Relaxed structures from a DFT study of Ru(CO)5 adsorbed on Ru(0001) precovered with 7.5 H per nm²

They can include metastable forms and reference structures, such as a clean host or a free molecule. Learned potentials proposed many of the starting structures, and made any amorphous part.

A slab (C5H12O5Ru101), relaxed in rev-vdW-DF2 with the first 50 atoms held:
123
Lattice="13.5531 0 0 -6.7765 11.7373 0 0 0 25" pbc="T T F"
Ru 0 1.565 6
Ru 2.711 1.565 6
Ru 5.421 1.565 6
Ru 8.132 1.565 6
Ru 10.842 1.565 6
Ru -1.355 3.912 6
Ru 1.355 3.912 6
Ru 4.066 3.912 6
Ru 6.777 3.912 6
Ru 9.487 3.912 6
Ru -2.711 6.26 6
Ru 0 6.26 6
Ru 2.711 6.26 6
Ru 5.421 6.26 6
Ru 8.132 6.26 6
Ru -4.066 8.607 6
Ru -1.355 8.607 6
Ru 1.355 8.607 6
Ru 4.066 8.607 6
Ru 6.776 8.607 6
Ru -5.421 10.955 6
Ru -2.711 10.955 6
Ru 0 10.955 6
Ru 2.711 10.955 6
Ru 5.421 10.955 6
Ru 1.355 0.782 8.138
Ru 4.066 0.782 8.138
Ru 6.777 0.782 8.138
Ru 9.487 0.782 8.138
Ru 12.198 0.782 8.138
Ru 0 3.13 8.138
Ru 2.711 3.13 8.138
Ru 5.421 3.13 8.138
Ru 8.132 3.13 8.138
Ru 10.843 3.13 8.138
Ru -1.355 5.477 8.138
Ru 1.355 5.477 8.138
Ru 4.066 5.477 8.138
Ru 6.777 5.477 8.138
Ru 9.487 5.477 8.138
Ru -2.711 7.825 8.138
Ru 0 7.825 8.138
Ru 2.711 7.825 8.138
Ru 5.421 7.825 8.138
Ru 8.132 7.825 8.138
Ru -4.066 10.172 8.138
Ru -1.355 10.172 8.138
Ru 1.355 10.172 8.138
Ru 4.066 10.172 8.138
Ru 6.777 10.172 8.138
Ru 4.066 8.593 10.244
Ru 2.709 10.947 10.22
Ru 5.424 10.957 10.24
Ru -0.005 1.563 10.269
Ru 2.712 1.565 10.282
Ru 5.422 1.565 10.27
Ru 8.13 1.562 10.267
Ru 10.831 1.566 10.25
Ru -1.357 3.912 10.273
Ru 1.357 3.912 10.264
Ru 4.068 3.906 10.266
Ru 6.789 3.914 10.271
Ru 9.489 3.913 10.27
Ru -2.708 6.263 10.268
Ru 0.003 6.258 10.262
Ru 2.724 6.261 10.254
Ru 5.416 6.259 10.26
Ru 8.129 6.268 10.278
Ru -4.061 8.601 10.263
Ru -1.355 8.607 10.269
Ru 1.358 8.617 10.273
Ru 6.778 8.607 10.275
Ru -5.414 10.958 10.264
Ru -2.709 10.951 10.27
Ru 0.011 10.957 10.271
Ru 6.755 0.79 12.325
Ru 5.426 3.138 12.341
Ru 8.104 3.128 12.348
Ru 4.05 5.442 12.324
Ru 1.391 5.499 12.347
Ru 4.06 10.169 12.345
Ru 1.379 0.774 12.359
Ru 4.106 0.778 12.372
Ru 9.446 0.82 12.421
Ru 12.184 0.815 12.404
Ru 0.025 3.124 12.394
Ru 10.855 3.133 12.359
Ru 2.733 3.163 12.374
Ru -1.332 5.493 12.391
Ru 6.745 5.468 12.368
Ru 9.478 5.466 12.396
Ru -2.722 7.836 12.4
Ru 0.033 7.819 12.361
Ru 2.674 7.779 12.383
Ru 5.43 7.8 12.411
Ru 8.123 7.844 12.365
Ru -4.061 10.179 12.36
Ru -1.34 10.204 12.369
Ru 1.373 10.2 12.388
Ru 6.821 10.181 12.351
H 1.356 2.361 13.425
H 4.107 2.376 13.428
H 0.032 4.708 13.416
H 8.094 4.691 13.426
H 10.826 4.688 13.424
H -1.335 7.045 13.423
H -4.064 7.056 13.426
H -2.715 9.404 13.424
H 0.045 9.404 13.399
H -4.074 11.713 13.43
H -1.335 2.344 13.46
H 6.729 7.07 13.471
C 4.038 8.552 13.728
C 5.322 11.122 13.84
C 9.187 1.168 14.391
O 6.27 10.607 14.469
Ru 3.148 10.998 14.666
O 3.869 8.792 14.929
O 8.771 2.033 15.094
C 1.479 10.557 15.463
O 0.529 10.298 16.062
C 3.924 11.603 16.314
O 11.154 0.298 17.276

A slab (C5H12O5Ru101), relaxed in rev-vdW-DF2 with the first 50 atoms held:
123
Lattice="13.5531 0 0 -6.7765 11.7373 0 0 0 25" pbc="T T F"
Ru 0 1.565 6
Ru 2.711 1.565 6
Ru 5.421 1.565 6
Ru 8.132 1.565 6
Ru 10.842 1.565 6
Ru -1.355 3.912 6
Ru 1.355 3.912 6
Ru 4.066 3.912 6
Ru 6.777 3.912 6
Ru 9.487 3.912 6
Ru -2.711 6.26 6
Ru 0 6.26 6
Ru 2.711 6.26 6
Ru 5.421 6.26 6
Ru 8.132 6.26 6
Ru -4.066 8.607 6
Ru -1.355 8.607 6
Ru 1.355 8.607 6
Ru 4.066 8.607 6
Ru 6.776 8.607 6
Ru -5.421 10.955 6
Ru -2.711 10.955 6
Ru 0 10.955 6
Ru 2.711 10.955 6
Ru 5.421 10.955 6
Ru 1.355 0.782 8.138
Ru 4.066 0.782 8.138
Ru 6.777 0.782 8.138
Ru 9.487 0.782 8.138
Ru 12.198 0.782 8.138
Ru 0 3.13 8.138
Ru 2.711 3.13 8.138
Ru 5.421 3.13 8.138
Ru 8.132 3.13 8.138
Ru 10.843 3.13 8.138
Ru -1.355 5.477 8.138
Ru 1.355 5.477 8.138
Ru 4.066 5.477 8.138
Ru 6.777 5.477 8.138
Ru 9.487 5.477 8.138
Ru -2.711 7.825 8.138
Ru 0 7.825 8.138
Ru 2.711 7.825 8.138
Ru 5.421 7.825 8.138
Ru 8.132 7.825 8.138
Ru -4.066 10.172 8.138
Ru -1.355 10.172 8.138
Ru 1.355 10.172 8.138
Ru 4.066 10.172 8.138
Ru 6.777 10.172 8.138
Ru 10.832 1.564 10.248
Ru 2.721 6.262 10.249
Ru 4.067 8.593 10.249
Ru 2.708 10.947 10.219
Ru 5.422 10.958 10.241
Ru -0.008 1.564 10.269
Ru 2.713 1.567 10.282
Ru 5.423 1.561 10.263
Ru 8.129 1.569 10.274
Ru -1.358 3.913 10.273
Ru 1.357 3.911 10.265
Ru 4.069 3.908 10.273
Ru 6.786 3.916 10.274
Ru 9.488 3.914 10.266
Ru -2.711 6.264 10.274
Ru 0.003 6.257 10.264
Ru 5.421 6.258 10.27
Ru 8.131 6.27 10.265
Ru -4.06 8.602 10.26
Ru -1.354 8.607 10.271
Ru 1.358 8.617 10.27
Ru 6.777 8.606 10.274
Ru -5.413 10.957 10.264
Ru -2.71 10.95 10.268
Ru 0.011 10.957 10.27
Ru 6.76 0.789 12.325
Ru 8.12 3.147 12.338
Ru 1.393 5.495 12.345
Ru 4.033 5.452 12.345
Ru 1.377 0.773 12.357
Ru 4.101 0.778 12.37
Ru 9.445 0.818 12.413
Ru 12.185 0.819 12.404
Ru 0.023 3.125 12.393
Ru 5.431 3.124 12.363
Ru 10.84 3.14 12.356
Ru 2.72 3.155 12.375
Ru -1.335 5.498 12.391
Ru 6.785 5.473 12.372
Ru 9.463 5.458 12.37
Ru -2.718 7.834 12.4
Ru 0.035 7.819 12.362
Ru 2.679 7.784 12.381
Ru 5.424 7.813 12.416
Ru 8.117 7.825 12.362
Ru -4.059 10.18 12.358
Ru -1.341 10.208 12.369
Ru 1.369 10.197 12.385
Ru 4.058 10.174 12.356
Ru 6.822 10.178 12.35
H 4.109 2.348 13.425
H 1.349 2.359 13.431
H 0.029 4.709 13.414
H 5.446 4.673 13.417
H 10.806 4.678 13.422
H -1.335 7.045 13.428
H 9.474 7.05 13.417
H -2.716 9.403 13.423
H 0.042 9.408 13.402
H -4.078 11.71 13.43
H -1.342 2.352 13.454
H 6.769 7.079 13.466
C 4.033 8.56 13.739
C 5.335 11.115 13.821
C 9.165 1.181 14.376
O 6.258 10.61 14.488
Ru 3.114 11.018 14.672
O 3.852 8.8 14.937
O 8.738 2.065 15.052
C 1.457 10.589 15.485
O 0.499 10.34 16.075
C 3.903 11.609 16.316
O 11.139 0.292 17.281

A slab (C5H12O5Ru101), relaxed in rev-vdW-DF2 with the first 50 atoms held:
123
Lattice="13.5531 0 0 -6.7765 11.7373 0 0 0 25" pbc="T T F"
Ru 0 1.565 6
Ru 2.711 1.565 6
Ru 5.421 1.565 6
Ru 8.132 1.565 6
Ru 10.842 1.565 6
Ru -1.355 3.912 6
Ru 1.355 3.912 6
Ru 4.066 3.912 6
Ru 6.777 3.912 6
Ru 9.487 3.912 6
Ru -2.711 6.26 6
Ru 0 6.26 6
Ru 2.711 6.26 6
Ru 5.421 6.26 6
Ru 8.132 6.26 6
Ru -4.066 8.607 6
Ru -1.355 8.607 6
Ru 1.355 8.607 6
Ru 4.066 8.607 6
Ru 6.776 8.607 6
Ru -5.421 10.955 6
Ru -2.711 10.955 6
Ru 0 10.955 6
Ru 2.711 10.955 6
Ru 5.421 10.955 6
Ru 1.355 0.782 8.138
Ru 4.066 0.782 8.138
Ru 6.777 0.782 8.138
Ru 9.487 0.782 8.138
Ru 12.198 0.782 8.138
Ru 0 3.13 8.138
Ru 2.711 3.13 8.138
Ru 5.421 3.13 8.138
Ru 8.132 3.13 8.138
Ru 10.843 3.13 8.138
Ru -1.355 5.477 8.138
Ru 1.355 5.477 8.138
Ru 4.066 5.477 8.138
Ru 6.777 5.477 8.138
Ru 9.487 5.477 8.138
Ru -2.711 7.825 8.138
Ru 0 7.825 8.138
Ru 2.711 7.825 8.138
Ru 5.421 7.825 8.138
Ru 8.132 7.825 8.138
Ru -4.066 10.172 8.138
Ru -1.355 10.172 8.138
Ru 1.355 10.172 8.138
Ru 4.066 10.172 8.138
Ru 6.777 10.172 8.138
Ru 10.832 1.565 10.248
Ru 4.068 8.596 10.246
Ru 2.708 10.948 10.217
Ru 5.423 10.96 10.24
Ru -0.008 1.564 10.271
Ru 2.713 1.566 10.281
Ru 5.426 1.56 10.256
Ru 8.129 1.569 10.274
Ru -1.358 3.912 10.272
Ru 1.358 3.91 10.259
Ru 4.074 3.909 10.263
Ru 6.783 3.91 10.283
Ru 9.488 3.915 10.266
Ru -2.713 6.263 10.274
Ru 0 6.257 10.257
Ru 2.718 6.262 10.252
Ru 5.422 6.257 10.269
Ru 8.133 6.269 10.268
Ru -4.06 8.604 10.262
Ru -1.353 8.607 10.274
Ru 1.362 8.619 10.272
Ru 6.778 8.607 10.277
Ru -5.411 10.957 10.264
Ru -2.711 10.953 10.276
Ru 0.012 10.958 10.272
Ru 4.1 0.798 12.348
Ru 6.751 0.795 12.326
Ru 2.738 3.128 12.344
Ru 5.412 3.114 12.339
Ru 8.122 3.147 12.34
Ru 1.396 0.785 12.357
Ru 9.446 0.819 12.411
Ru 12.186 0.819 12.403
Ru 0.027 3.132 12.39
Ru 10.84 3.14 12.356
Ru 4.054 5.434 12.362
Ru -1.331 5.497 12.388
Ru 1.368 5.483 12.358
Ru 6.783 5.467 12.371
Ru 9.463 5.46 12.371
Ru -2.716 7.834 12.401
Ru 0.022 7.829 12.356
Ru 2.693 7.796 12.412
Ru 5.436 7.816 12.409
Ru 8.118 7.826 12.364
Ru -4.054 10.177 12.362
Ru -1.343 10.207 12.368
Ru 1.372 10.198 12.387
Ru 4.061 10.173 12.355
Ru 6.825 10.18 12.352
H 1.369 2.346 13.428
H -1.332 2.353 13.448
H 0.025 4.705 13.436
H 5.423 4.654 13.431
H 10.81 4.679 13.42
H -1.337 7.046 13.43
H 9.474 7.05 13.419
H -2.716 9.405 13.428
H 0.043 9.411 13.402
H -4.072 11.727 13.427
H 2.669 6.209 13.464
H 6.771 7.08 13.468
C 4.062 8.597 13.747
C 5.35 11.13 13.829
C 9.184 1.19 14.374
O 6.278 10.617 14.482
Ru 3.145 11.037 14.677
O 8.756 2.079 15.045
O 3.908 8.821 14.951
C 1.486 10.593 15.481
O 0.531 10.338 16.073
C 3.921 11.622 16.331
O 11.152 0.292 17.303

A slab (C5H12O5Ru101), relaxed in rev-vdW-DF2 with the first 50 atoms held:
123
Lattice="13.5531 0 0 -6.7765 11.7373 0 0 0 25" pbc="T T F"
Ru 0 1.565 6
Ru 2.711 1.565 6
Ru 5.421 1.565 6
Ru 8.132 1.565 6
Ru 10.842 1.565 6
Ru -1.355 3.912 6
Ru 1.355 3.912 6
Ru 4.066 3.912 6
Ru 6.777 3.912 6
Ru 9.487 3.912 6
Ru -2.711 6.26 6
Ru 0 6.26 6
Ru 2.711 6.26 6
Ru 5.421 6.26 6
Ru 8.132 6.26 6
Ru -4.066 8.607 6
Ru -1.355 8.607 6
Ru 1.355 8.607 6
Ru 4.066 8.607 6
Ru 6.776 8.607 6
Ru -5.421 10.955 6
Ru -2.711 10.955 6
Ru 0 10.955 6
Ru 2.711 10.955 6
Ru 5.421 10.955 6
Ru 1.355 0.782 8.138
Ru 4.066 0.782 8.138
Ru 6.777 0.782 8.138
Ru 9.487 0.782 8.138
Ru 12.198 0.782 8.138
Ru 0 3.13 8.138
Ru 2.711 3.13 8.138
Ru 5.421 3.13 8.138
Ru 8.132 3.13 8.138
Ru 10.843 3.13 8.138
Ru -1.355 5.477 8.138
Ru 1.355 5.477 8.138
Ru 4.066 5.477 8.138
Ru 6.777 5.477 8.138
Ru 9.487 5.477 8.138
Ru -2.711 7.825 8.138
Ru 0 7.825 8.138
Ru 2.711 7.825 8.138
Ru 5.421 7.825 8.138
Ru 8.132 7.825 8.138
Ru -4.066 10.172 8.138
Ru -1.355 10.172 8.138
Ru 1.355 10.172 8.138
Ru 4.066 10.172 8.138
Ru 6.777 10.172 8.138
Ru 2.721 6.264 10.247
Ru 4.066 8.591 10.246
Ru 2.706 10.948 10.218
Ru 5.422 10.963 10.245
Ru -0.01 1.56 10.264
Ru 2.714 1.568 10.271
Ru 5.427 1.56 10.269
Ru 8.13 1.567 10.277
Ru 10.832 1.559 10.253
Ru -1.356 3.911 10.273
Ru 1.352 3.916 10.255
Ru 4.062 3.912 10.271
Ru 6.788 3.913 10.28
Ru 9.495 3.913 10.261
Ru -2.711 6.263 10.276
Ru 0.005 6.261 10.262
Ru 5.421 6.257 10.266
Ru 8.132 6.269 10.268
Ru -4.059 8.601 10.262
Ru -1.354 8.608 10.275
Ru 1.357 8.617 10.271
Ru 6.778 8.604 10.271
Ru -5.415 10.957 10.266
Ru -2.709 10.951 10.268
Ru 0.013 10.951 10.265
Ru 6.765 0.771 12.348
Ru 10.846 3.139 12.338
Ru 2.706 3.153 12.343
Ru 8.133 3.16 12.346
Ru 1.393 5.473 12.341
Ru 4.037 5.456 12.342
Ru 4.06 10.17 12.349
Ru 6.828 10.162 12.346
Ru 1.381 0.792 12.351
Ru 4.069 0.781 12.366
Ru 9.463 0.828 12.426
Ru 12.197 0.835 12.441
Ru 0.028 3.128 12.362
Ru 5.417 3.134 12.398
Ru -1.334 5.476 12.391
Ru 6.785 5.487 12.372
Ru 9.458 5.455 12.373
Ru -2.714 7.834 12.402
Ru 0.034 7.823 12.363
Ru 2.675 7.784 12.38
Ru 5.421 7.81 12.413
Ru 8.121 7.824 12.363
Ru -4.062 10.182 12.358
Ru -1.345 10.213 12.371
Ru 1.38 10.207 12.388
H 6.744 2.344 13.413
H 4.062 2.359 13.422
H 0.036 4.694 13.428
H 5.42 4.688 13.42
H 10.829 4.679 13.423
H -1.334 7.039 13.419
H 9.48 7.046 13.418
H -2.713 9.405 13.423
H 0.043 9.414 13.398
H -4.082 11.727 13.441
H -0.005 1.613 13.462
H 6.769 7.085 13.47
C 4.032 8.547 13.738
C 5.357 11.075 13.817
C 9.395 1.239 14.414
O 6.282 10.542 14.465
Ru 3.181 11.023 14.673
O 3.853 8.788 14.935
O 9.124 2.152 15.123
C 1.493 10.678 15.468
O 0.517 10.491 16.053
C 3.993 11.536 16.337
O 11.256 0.168 17.308
